Relaxed surfaces of Mn5Ir4AsNa (P4/nmm)

Miller indices refer to the conventional cell with roughly a = 3.9 Å, c = 21.3 Å. A slab's termination, or an adsorbate's site, needn't be the most stable one. Unless it was free, the lattice is the bulk crystal's, which may come from another functional.

A (001) slab (2 As, 8 Ir, 10 Mn and 2 Na atoms, net moment 1.5 μB), relaxed in r2SCAN:
22
Lattice="3.9641 0 0 0 3.9641 0 0 0 33.9344" pbc="T T F"
Na 0 1.982 7.409
As 1.982 0 8.334
Ir 0 0 9.823
Ir 1.982 1.982 9.823
Mn 0 1.982 11.519
Mn 1.982 0 11.618
Ir 0 0 13.366
Ir 1.982 1.982 13.366
Mn 0 1.982 15.05
Mn 1.982 0 15.064
Mn 0 0 16.967
Mn 1.982 1.982 16.967
Mn 1.982 0 18.885
Mn 0 1.982 18.87
Ir 0 0 20.569
Ir 1.982 1.982 20.569
Mn 0 1.982 22.317
Mn 1.982 0 22.415
Ir 0 0 24.111
Ir 1.982 1.982 24.111
As 0 1.982 25.601
Na 1.982 0 26.525

A (100) slab (6 As, 24 Ir, 30 Mn and 6 Na atoms, net moment 4 μB), relaxed in r2SCAN with the first 22 atoms held:
66
Lattice="3.9641 0 0 0 21.3571 0 0 0 24.7303" pbc="T T F"
Mn 0 0 11.374
Mn 1.982 1.903 11.374
Ir 0 3.6 11.374
Mn 1.982 5.349 11.374
Ir 0 7.144 11.374
As 1.982 8.627 11.374
Na 1.982 11.8 11.374
Ir 0 14.213 11.374
Mn 1.982 15.911 11.374
Ir 0 17.757 11.374
Mn 1.982 19.44 11.374
Mn 1.982 0 13.356
Mn 0 1.917 13.356
Ir 1.982 3.6 13.356
Mn 0 5.446 13.356
Ir 1.982 7.144 13.356
Na 0 9.557 13.356
As 0 12.73 13.356
Ir 1.982 14.213 13.356
Mn 0 16.008 13.356
Ir 1.982 17.757 13.356
Mn 0 19.454 13.356
Na 1.982 12.599 6.508
As 1.982 8.033 6.981
Mn 1.982 5.19 7.155
Mn 1.982 19.305 7.338
Mn 0 0.01 7.356
Mn 1.982 2.055 7.363
Ir 0 6.815 7.425
Ir 0 14.49 7.503
Mn 1.982 15.993 7.462
Ir 0 17.663 7.537
Ir 0 3.627 7.563
Na 0 9.47 9.011
As 0 12.721 9.206
Mn 0 19.468 9.347
Mn 1.982 21.336 9.288
Mn 0 1.898 9.422
Ir 1.982 3.609 9.441
Ir 1.982 7.143 9.373
Ir 1.982 14.184 9.395
Mn 0 5.41 9.478
Mn 0 16.022 9.498
Ir 1.982 17.774 9.458
Mn 1.982 5.32 15.246
Mn 1.982 15.965 15.176
Mn 1.982 1.88 15.334
Ir 0 3.562 15.291
Ir 0 7.175 15.333
Ir 0 17.74 15.271
Ir 0 14.253 15.374
Mn 1.982 19.439 15.374
As 1.982 8.643 15.531
Mn 0 21.307 15.46
Na 1.982 11.977 15.774
Ir 1.982 17.622 17.142
Ir 1.982 3.669 17.203
Ir 1.982 6.866 17.22
Mn 0 5.361 17.27
Ir 1.982 14.829 17.328
Mn 0 2.048 17.373
Mn 0 19.247 17.419
Mn 1.982 21.318 17.377
As 0 13.615 17.814
Mn 0 16.361 18.131
Na 0 8.638 18.335

A (101) slab (6 As, 24 Ir, 30 Mn and 6 Na atoms, net moment 3.5 μB), relaxed in r2SCAN with the first 28 atoms held:
66
Lattice="3.9641 0 0 0 21.7218 0 0 0 27.7127" pbc="T T F"
Ir 0 2.092 11.59
Ir 1.982 12.889 11.578
Mn 1.982 3.812 11.909
Mn 0 14.654 11.906
Ir 0 5.578 12.237
Ir 1.982 16.374 12.225
As 1.982 7.036 12.508
Mn 0 18.042 12.535
Mn 1.982 19.913 12.882
Na 1.982 10.155 13.087
Mn 0 0.076 13.232
Ir 1.982 1.731 13.539
Ir 0 12.527 13.527
Mn 1.982 14.197 13.837
Mn 0 3.546 13.876
Ir 1.982 5.215 14.186
Ir 0 16.012 14.174
Mn 1.982 17.667 14.481
Na 0 7.588 14.626
Mn 0 19.552 14.831
As 0 10.707 15.205
Mn 1.982 21.423 15.178
Ir 0 1.369 15.488
Ir 1.982 12.166 15.476
Mn 1.982 3.089 15.807
Mn 0 13.931 15.803
Ir 0 4.854 16.135
Ir 1.982 15.65 16.123
As 0 13.332 6.99
Mn 0 16.043 7.201
Ir 1.982 14.39 7.738
Ir 1.982 17.021 8.477
Mn 0 18.642 8.533
Na 1.982 11.428 8.649
Mn 1.982 20.61 8.921
Mn 0 0.92 9.304
Ir 0 13.424 9.532
Ir 1.982 2.485 9.735
Mn 0 4.245 9.965
Mn 1.982 14.993 10.103
Na 0 8.038 10.27
Ir 0 16.731 10.337
Ir 1.982 5.781 10.367
Mn 1.982 18.419 10.573
Mn 0 20.264 10.833
As 0 11.519 11.12
Mn 1.982 0.421 11.283
Mn 0 17.318 16.481
As 1.982 6.223 16.592
Mn 1.982 19.166 16.866
Mn 0 21.067 17.103
Ir 0 11.959 17.348
Ir 1.982 1.011 17.383
Na 1.982 9.708 17.455
Mn 0 2.737 17.627
Mn 1.982 13.501 17.741
Ir 0 15.246 17.978
Ir 1.982 4.315 18.178
Mn 1.982 16.838 18.44
Mn 0 18.857 18.773
Na 0 6.313 19.062
Mn 1.982 20.849 19.138
Ir 0 0.69 19.277
Ir 0 3.355 19.987
Mn 1.982 1.721 20.493
As 1.982 4.435 20.712

A (113) slab (10 As, 40 Ir, 50 Mn and 10 Na atoms, net moment 6 μB), relaxed in r2SCAN with the first 44 atoms held:
110
Lattice="5.6061 0 0 2.803 22.9529 0 0 0 27.4592" pbc="T T F"
Ir 2.803 0.269 11.346
Ir 5.606 0.269 11.346
Ir 2.803 15.496 11.317
Ir 5.606 15.496 11.317
As 1.402 5.46 11.884
Mn 4.205 13.264 11.944
Mn 7.008 13.355 11.98
Mn 4.205 21.142 12.034
Mn 7.008 21.129 12.029
Na 4.205 6.325 12.225
Ir 2.803 3.567 12.645
Ir 5.606 3.566 12.645
Ir 2.803 11.171 12.626
Ir 5.606 11.171 12.626
Mn 2.803 18.845 12.636
Mn 5.606 18.845 12.636
Na 1.402 8.412 13.046
Mn 4.205 16.548 13.238
Mn 7.008 16.561 13.242
Mn 4.205 1.383 13.291
Mn 1.402 1.473 13.327
As 4.205 9.277 13.387
Ir 2.803 14.469 13.925
Ir 5.606 14.469 13.925
Ir 2.803 22.195 13.954
Ir 5.606 22.195 13.954
As 4.205 4.433 14.492
Mn 7.008 12.237 14.553
Mn 4.205 12.328 14.588
Mn 4.205 20.102 14.637
Mn 7.008 20.115 14.642
Na 1.402 5.298 14.833
Ir 2.803 10.144 15.234
Ir 5.606 10.144 15.235
Mn 2.803 17.818 15.244
Mn 5.606 17.818 15.244
Ir 2.803 2.54 15.253
Ir 5.606 2.54 15.253
Na 4.205 7.385 15.655
Mn 7.008 15.521 15.846
Mn 1.402 0.356 15.899
Mn 4.205 0.446 15.935
Mn 4.205 15.534 15.851
As 1.402 8.25 15.995
Na 1.403 11.09 7.344
Ir 2.702 5.363 7.495
Ir 5.718 5.366 7.494
Mn 2.717 20.968 7.526
Mn 5.525 20.956 7.53
Ir 2.697 13.836 7.591
Ir 5.72 13.839 7.596
As 4.208 11.933 7.791
Mn 4.213 3.299 7.939
Mn 4.193 18.447 7.931
Mn 6.996 18.452 7.923
Mn 1.406 3.324 8.178
Ir 2.784 16.415 8.656
Ir 5.585 16.407 8.653
Ir 2.818 1.212 8.811
Ir 5.642 1.204 8.802
As 4.209 6.482 9.038
Na 1.406 7.372 9.373
Mn 4.203 14.384 9.499
Mn 4.194 22.093 9.501
Mn 6.996 22.104 9.502
Mn 7.012 14.311 9.585
Ir 2.807 12.168 9.934
Ir 5.601 12.171 9.935
Ir 2.813 4.65 10.048
Ir 5.605 4.652 10.047
Mn 2.838 19.824 9.979
Mn 5.645 19.824 9.974
Na 4.205 9.517 10.174
Mn 6.992 17.531 10.51
Mn 4.192 17.555 10.557
Mn 1.406 2.406 10.663
Mn 4.214 2.506 10.678
As 1.4 10.323 10.72
Ir 2.801 13.464 16.508
Ir 5.61 13.464 16.504
Ir 2.785 21.196 16.522
Ir 5.634 21.199 16.52
As 1.405 3.421 17.164
Mn 4.201 11.232 17.155
Mn 1.395 11.331 17.16
Mn 4.221 19.116 17.203
Mn 7.022 19.087 17.214
Na 4.208 4.193 17.758
Ir 2.778 9.086 17.832
Ir 5.616 9.081 17.829
Mn 2.815 16.801 17.846
Mn 5.607 16.804 17.846
Ir 2.788 1.52 17.874
Ir 5.631 1.518 17.874
Mn 4.218 22.332 18.432
Mn 4.127 14.545 18.496
Mn 6.929 14.57 18.496
Mn 7.02 22.314 18.646
Na 1.397 6.57 18.773
Ir 2.773 12.4 19.025
Ir 5.615 12.402 19.026
As 4.198 7.632 19.096
Ir 5.628 20.147 19.069
Ir 2.842 20.152 19.071
Mn 1.385 10.3 19.632
Mn 4.192 10.33 19.734
As 4.208 1.674 19.815
Mn 4.324 18.104 19.778
Mn 7.127 18.118 19.77
Na 1.405 1.451 20.652

A (113) slab (10 As, 40 Ir, 50 Mn and 10 Na atoms, net moment 6.1 μB), relaxed in r2SCAN with the first 40 atoms held:
110
Lattice="5.6061 0 0 2.803 22.9529 0 0 0 27.8794" pbc="T T F"
As 4.205 6.487 11.884
Mn 7.008 14.291 11.944
Mn 4.205 14.382 11.98
Mn 4.205 22.156 12.029
Mn 7.008 22.169 12.034
Na 1.402 7.352 12.225
Ir 2.803 4.593 12.645
Ir 5.606 4.594 12.645
Ir 2.803 12.198 12.626
Ir 5.606 12.198 12.626
Mn 2.803 19.872 12.636
Mn 5.606 19.872 12.636
Na 4.205 9.439 13.046
Mn 4.205 17.588 13.242
Mn 7.008 17.575 13.238
Mn 1.402 2.41 13.291
Mn 4.205 2.5 13.327
As 1.402 10.304 13.387
Ir 2.803 15.496 13.925
Ir 5.606 15.496 13.925
Ir 2.803 0.269 13.954
Ir 5.606 0.269 13.954
As 1.402 5.46 14.492
Mn 4.205 13.264 14.553
Mn 7.008 13.355 14.588
Mn 4.205 21.142 14.642
Mn 7.008 21.129 14.637
Na 4.205 6.325 14.833
Ir 2.803 11.171 15.235
Ir 5.606 11.171 15.234
Mn 2.803 18.845 15.244
Mn 5.606 18.845 15.244
Ir 2.803 3.567 15.253
Ir 5.606 3.566 15.253
Na 1.402 8.412 15.655
Mn 4.205 16.548 15.846
Mn 4.205 1.383 15.899
Mn 1.402 1.473 15.935
Mn 7.008 16.561 15.851
As 4.205 9.277 15.995
Mn 4.195 1.617 6.954
Na 4.215 12.153 7.389
Ir 2.93 14.875 7.638
Ir 5.507 14.877 7.634
As 7.017 12.969 7.799
Mn 1.389 4.482 8.122
Mn 4.317 19.491 8.088
Mn 7.128 19.483 8.095
Mn 4.185 4.408 8.248
Ir 2.819 17.406 8.701
Ir 5.617 17.42 8.71
Ir 2.708 2.332 8.804
Ir 5.673 2.342 8.805
As 1.393 7.086 8.754
Na 4.199 8.129 9.161
Mn 1.319 0.165 9.387
Mn 4.129 0.194 9.393
Mn 4.217 15.343 9.639
Mn 7.015 15.409 9.554
Ir 2.8 13.193 9.946
Ir 5.616 13.195 9.95
Ir 5.578 5.618 10.05
Mn 2.823 20.878 9.998
Mn 5.633 20.882 10.004
Ir 2.814 5.627 10.054
Na 1.404 10.522 10.188
Mn 4.198 18.561 10.551
Mn 7.003 18.591 10.593
Mn 4.197 3.378 10.685
As 4.207 11.338 10.716
Mn 1.4 3.529 10.777
Ir 2.805 1.275 11.37
Ir 5.601 1.275 11.362
Ir 2.793 16.55 11.395
Ir 5.611 16.554 11.396
Ir 2.802 14.493 16.518
Ir 5.602 14.487 16.514
Ir 2.807 22.164 16.483
Ir 5.597 22.169 16.484
Mn 4.2 12.339 17.116
As 4.207 4.427 17.164
Mn 7.004 12.271 17.169
Mn 4.203 20.127 17.285
Mn 7 20.159 17.33
Na 1.404 5.233 17.696
Ir 2.803 10.12 17.83
Ir 5.59 10.124 17.832
Ir 2.802 2.57 17.934
Ir 5.615 2.569 17.93
Mn 2.822 17.842 17.871
Mn 5.636 17.835 17.881
Mn 4.217 0.419 18.24
Mn 1.409 0.353 18.326
Mn 4.125 15.605 18.515
Mn 6.926 15.577 18.464
Na 4.199 7.616 18.701
As 1.394 8.665 19.115
Ir 2.854 13.427 19.078
Ir 5.524 13.432 19.08
Ir 2.814 21.296 19.172
Ir 5.624 21.311 19.182
Mn 4.188 11.303 19.626
Mn 6.991 11.361 19.737
Mn 4.327 19.232 19.777
Mn 7.121 19.224 19.798
As 1.411 2.795 20.08
Ir 2.93 0.89 20.241
Ir 5.508 0.886 20.245
Na 4.215 3.609 20.494
Mn 6.999 14.258 20.918

A (111) slab (8 As, 32 Ir, 40 Mn and 8 Na atoms, net moment 4.7 μB), relaxed in r2SCAN with the first 34 atoms held:
88
Lattice="5.6061 0 0 2.803 21.5402 0 0 0 25.7263" pbc="T T F"
As 4.205 8.007 10.852
Na 1.402 8.929 10.973
Mn 2.803 20.811 11.119
Mn 5.606 20.811 11.119
Na 4.205 11.152 11.265
As 7.008 12.074 11.386
Ir 2.803 2.84 11.587
Ir 5.606 2.84 11.587
Mn 4.205 15.228 11.8
Mn 7.008 15.325 11.812
Ir 2.803 6.354 12.049
Ir 5.606 6.354 12.049
Mn 4.205 18.728 12.259
Mn 7.008 18.741 12.261
Mn 1.402 0.975 12.756
Mn 4.205 0.988 12.758
Ir 2.803 13.363 12.968
Ir 5.606 13.362 12.968
Mn 1.402 4.392 13.205
Mn 4.205 4.488 13.217
Ir 2.803 16.877 13.43
Ir 5.606 16.877 13.43
As 1.402 7.642 13.631
Na 4.205 8.564 13.752
Mn 2.803 20.446 13.898
Mn 5.606 20.446 13.898
Na 7.008 10.788 14.044
As 4.205 11.71 14.165
Ir 2.803 2.475 14.367
Ir 5.606 2.475 14.367
Mn 7.008 14.864 14.579
Mn 4.205 14.96 14.592
Ir 2.803 5.989 14.828
Ir 5.606 5.989 14.828
Na 4.212 8.705 7.497
Ir 2.682 14.576 7.538
Ir 5.723 14.575 7.534
As 1.417 7.71 7.617
Mn 1.38 4.994 7.756
Mn 4.217 5.03 7.849
Mn 2.471 0.79 7.901
Na 7.005 11.82 8.032
Ir 2.798 17.388 8.003
Ir 5.587 17.388 8.008
Mn 5.343 0.174 8.21
As 4.202 12.783 8.173
Ir 5.618 2.988 8.814
Ir 2.822 3.11 8.864
Mn 4.202 15.7 9.206
Mn 4.229 19.254 9.24
Ir 2.835 6.692 9.275
Ir 5.597 6.723 9.274
Mn 7.002 15.681 9.308
Mn 7.037 19.115 9.29
Mn 1.34 1.271 10.127
Mn 4.124 1.267 10.111
Ir 2.805 13.662 10.148
Ir 5.598 13.661 10.149
Mn 4.246 4.7 10.414
Mn 1.4 4.799 10.417
Ir 2.803 17.354 10.675
Ir 5.578 17.369 10.668
Mn 4.191 18.404 15.03
Mn 6.994 18.396 15.022
Mn 1.394 0.693 15.64
Mn 4.199 0.655 15.601
Mn 1.411 4.058 15.748
Ir 2.805 12.958 15.743
Ir 5.595 12.961 15.745
Mn 4.211 4.022 15.854
Ir 2.776 16.518 16.219
Ir 5.594 16.521 16.221
As 4.212 6.892 16.818
Mn 2.82 20.116 16.773
Mn 5.618 20.118 16.762
Na 1.408 7.852 16.941
Ir 2.814 2.288 17.135
Ir 5.626 2.306 17.141
Mn 4.191 14.575 17.191
Mn 6.992 14.605 17.318
As 7.006 11.934 17.419
Ir 2.702 5.107 17.516
Ir 5.729 5.106 17.514
Na 4.203 10.927 17.478
Mn 4.107 17.994 17.75
Mn 6.91 18.012 17.759
Mn 4.325 0.437 18.235
Mn 1.515 0.432 18.256

A (112) slab (8 As, 32 Ir, 40 Mn and 8 Na atoms, net moment 3.2 μB), relaxed in r2SCAN with the first 38 atoms held:
88
Lattice="5.6061 0 0 0 22.0806 0 0 0 25.6672" pbc="T T F"
Ir 0 2.058 11.035
Ir 2.803 2.059 11.035
As 4.205 7.277 10.956
Ir 0 13.036 11.019
Ir 2.803 13.035 11.018
Mn 1.402 18.448 10.99
Mn 4.205 18.461 10.994
Na 1.402 8.177 11.192
Na 4.205 10.346 11.761
Ir 0 5.487 11.935
Ir 2.803 5.487 11.935
Ir 0 16.464 11.918
Ir 2.803 16.464 11.918
Mn 1.402 0.061 11.96
Mn 4.205 0.075 11.963
As 1.402 11.245 11.998
Mn 1.402 3.395 12.835
Mn 4.205 14.322 12.805
Mn 1.402 14.416 12.83
Mn 0 19.946 12.832
Mn 2.803 19.946 12.832
Mn 4.205 3.489 12.86
Ir 0 1.347 13.746
Ir 2.803 1.347 13.746
As 1.402 6.566 13.667
Ir 0 12.324 13.73
Ir 2.803 12.324 13.73
Mn 1.402 17.749 13.705
Mn 4.205 17.736 13.701
Na 4.205 7.465 13.903
Na 1.402 9.634 14.473
Ir 0 4.775 14.646
Ir 2.803 4.775 14.646
Ir 0 15.752 14.63
Ir 2.803 15.752 14.63
As 4.205 10.533 14.709
Mn 1.402 21.444 14.675
Mn 4.205 21.43 14.671
Mn 2.756 21.374 7.512
Mn 5.555 21.353 7.512
Mn 4.2 4.796 7.658
Na 4.208 8.52 7.796
As 1.403 7.639 7.939
Mn 4.194 18.97 8.247
Mn 1.395 19.003 8.264
Ir 2.759 2.728 8.412
Ir 0.098 2.75 8.42
Ir 0.111 14.243 8.47
Ir 2.697 14.237 8.468
Na 1.403 11.42 8.697
As 4.207 12.382 8.944
Mn 4.211 0.817 9.243
Ir 0.011 6.265 9.249
Ir 2.795 6.271 9.249
Ir 0 17.065 9.239
Ir 2.781 17.069 9.243
Mn 1.389 0.708 9.335
Mn 4.211 4.079 10.111
Mn 1.412 4.22 10.104
Mn 0.005 20.636 10.079
Mn 2.841 20.619 10.082
Mn 4.203 15.143 10.227
Mn 1.404 15.082 10.338
Mn 1.407 2.739 15.368
Mn 4.213 2.678 15.434
Mn 1.398 13.623 15.517
Mn 4.198 13.712 15.515
Mn 0.015 19.235 15.563
Mn 2.813 19.231 15.56
Ir 2.81 11.569 16.431
Ir 5.586 11.573 16.433
Ir 0.003 0.741 16.458
Ir 2.837 0.739 16.452
Mn 1.322 17.076 16.463
Mn 4.128 17.092 16.466
As 4.217 5.401 16.722
Na 1.41 6.294 17.015
Ir 2.807 15.005 17.242
Ir 5.58 15.002 17.242
Ir 0.094 3.522 17.274
Ir 2.726 3.535 17.264
Mn 1.511 20.828 17.285
Mn 4.317 20.814 17.285
Na 4.2 9.328 17.891
As 1.395 10.349 17.939
Mn 4.189 12.989 18.084
Mn 1.39 13.031 18.19
Mn 1.413 1.601 18.442

A (110) slab (8 As, 32 Ir, 40 Mn and 8 Na atoms, net moment 4.5 μB), relaxed in r2SCAN with the first 44 atoms held:
88
Lattice="5.6061 0 0 0 21.3571 0 0 0 24.6307" pbc="T T F"
Mn 0 0 10.213
Mn 2.803 0 10.213
Ir 0 3.6 10.213
Ir 2.803 3.6 10.213
Ir 0 7.144 10.213
Ir 2.803 7.144 10.213
Ir 0 14.213 10.213
Ir 2.803 14.213 10.213
Ir 0 17.757 10.213
Ir 2.803 17.757 10.213
Mn 1.402 1.917 11.615
Mn 4.205 1.903 11.615
Mn 4.205 5.349 11.615
Mn 1.402 5.446 11.615
As 4.205 8.627 11.615
Na 1.402 9.557 11.615
Na 4.205 11.8 11.615
As 1.402 12.73 11.615
Mn 4.205 15.911 11.615
Mn 1.402 16.008 11.615
Mn 4.205 19.44 11.615
Mn 1.402 19.454 11.615
Mn 0 0 13.016
Mn 2.803 0 13.016
Ir 0 3.6 13.016
Ir 2.803 3.6 13.016
Ir 0 7.144 13.016
Ir 2.803 7.144 13.016
Ir 0 14.213 13.016
Ir 2.803 14.213 13.016
Ir 0 17.757 13.016
Ir 2.803 17.757 13.016
Mn 1.402 1.903 14.418
Mn 4.205 1.917 14.418
Mn 1.402 5.349 14.418
Mn 4.205 5.446 14.418
As 1.402 8.627 14.418
Na 4.205 9.557 14.418
Na 1.402 11.8 14.418
As 4.205 12.73 14.418
Mn 1.402 15.911 14.418
Mn 4.205 16.008 14.418
Mn 1.402 19.44 14.418
Mn 4.205 19.454 14.418
Mn 0 0 7.457
Mn 2.803 0 7.461
Ir 0.025 3.811 7.541
Ir 2.839 3.808 7.537
Ir 2.924 6.723 7.465
Ir 5.496 6.718 7.465
Ir 0.11 14.639 7.465
Ir 2.682 14.634 7.465
Ir 2.767 17.549 7.537
Ir 5.582 17.546 7.541
Na 4.208 9.367 8.327
Na 1.398 11.99 8.327
As 1.404 8.379 8.402
As 4.202 12.978 8.402
Mn 1.42 1.964 8.714
Mn 4.225 2.006 8.682
Mn 1.381 19.351 8.682
Mn 4.186 19.393 8.714
Mn 1.413 5.344 8.916
Mn 4.194 16.013 8.916
Mn 4.21 5.358 9.027
Mn 1.396 15.999 9.027
Ir 0.008 3.599 15.842
Ir 2.826 3.603 15.84
Ir 0.006 7.179 15.82
Ir 2.803 7.182 15.819
Ir 2.803 14.175 15.819
Ir 5.6 14.178 15.82
Ir 2.78 17.754 15.84
Ir 5.598 17.758 15.842
Mn 0 0 15.86
Mn 2.803 0 15.866
Mn 1.412 5.403 17.051
Mn 4.195 15.954 17.051
Mn 1.501 1.931 17.163
Mn 4.304 1.912 17.172
Mn 4.216 5.348 17.18
Mn 1.39 16.009 17.18
Mn 1.302 19.445 17.172
Mn 4.105 19.427 17.163
As 4.206 7.923 17.654
As 1.4 13.434 17.654
Na 1.403 8.901 17.811
Na 4.203 12.457 17.811

A (111) slab (8 As, 32 Ir, 40 Mn and 8 Na atoms, net moment 4.8 μB), relaxed in r2SCAN with the first 36 atoms held:
88
Lattice="5.6061 0 0 2.803 21.5402 0 0 0 25.4416" pbc="T T F"
Mn 4.205 4.756 10.638
Mn 1.402 4.853 10.65
Ir 2.803 17.242 10.863
Ir 5.606 17.241 10.863
As 4.205 8.007 11.064
Na 1.402 8.929 11.185
Mn 2.803 20.811 11.331
Mn 5.606 20.811 11.331
Na 4.205 11.152 11.477
As 7.008 12.074 11.598
Ir 2.803 2.84 11.8
Ir 5.606 2.84 11.8
Mn 4.205 15.228 12.012
Mn 7.008 15.325 12.025
Ir 2.803 6.354 12.261
Ir 5.606 6.354 12.261
Mn 4.205 18.728 12.471
Mn 7.008 18.741 12.473
Mn 1.402 0.975 12.968
Mn 4.205 0.988 12.97
Ir 2.803 13.363 13.181
Ir 5.606 13.362 13.181
Mn 1.402 4.392 13.417
Mn 4.205 4.488 13.429
Ir 2.803 16.877 13.642
Ir 5.606 16.877 13.642
As 1.402 7.642 13.843
Na 4.205 8.564 13.964
Mn 2.803 20.446 14.11
Mn 5.606 20.446 14.11
Na 7.008 10.788 14.256
As 4.205 11.71 14.377
Ir 2.803 2.475 14.579
Ir 5.606 2.475 14.579
Mn 7.008 14.864 14.791
Mn 4.205 14.96 14.804
Mn 1.351 1.654 7.509
Mn 4.153 1.671 7.516
Ir 2.686 14.545 7.709
Ir 5.717 14.548 7.706
As 1.4 7.816 7.841
Na 4.203 8.818 7.775
Mn 1.395 5.109 7.916
Mn 4.199 5.132 8.035
Ir 2.771 17.447 8.206
Ir 5.586 17.444 8.212
Na 7.004 11.798 8.253
Mn 2.923 20.952 8.339
Mn 5.73 20.95 8.318
As 4.203 12.76 8.389
Ir 2.788 3.189 9.012
Ir 5.607 3.187 9.012
Mn 4.198 15.691 9.342
Ir 2.81 6.754 9.482
Ir 5.596 6.752 9.482
Mn 7.005 15.652 9.454
Mn 7.013 19.049 9.63
Mn 4.214 19.088 9.666
Mn 1.366 1.3 10.198
Mn 4.171 1.29 10.184
Ir 2.806 13.66 10.348
Ir 5.598 13.662 10.35
Ir 2.806 6.056 15.094
Ir 5.598 6.054 15.091
Mn 6.972 18.417 15.244
Mn 4.171 18.426 15.258
Mn 4.214 0.628 15.775
Mn 1.407 0.667 15.811
Mn 1.398 4.065 15.988
Ir 2.81 12.963 15.959
Ir 5.596 12.964 15.959
Mn 4.198 4.025 16.099
Ir 2.788 16.527 16.429
Ir 5.607 16.529 16.43
As 4.203 6.957 17.053
Mn 2.927 20.306 17.123
Mn 5.726 20.305 17.102
Ir 2.771 2.269 17.236
Ir 5.586 2.272 17.229
Na 1.397 7.918 17.189
Mn 4.199 14.585 17.407
Mn 7.001 14.608 17.525
As 7.006 11.9 17.601
Ir 2.686 5.171 17.732
Ir 5.717 5.168 17.735
Na 4.203 10.899 17.666
Mn 4.153 18.045 17.926
Mn 6.957 18.062 17.932
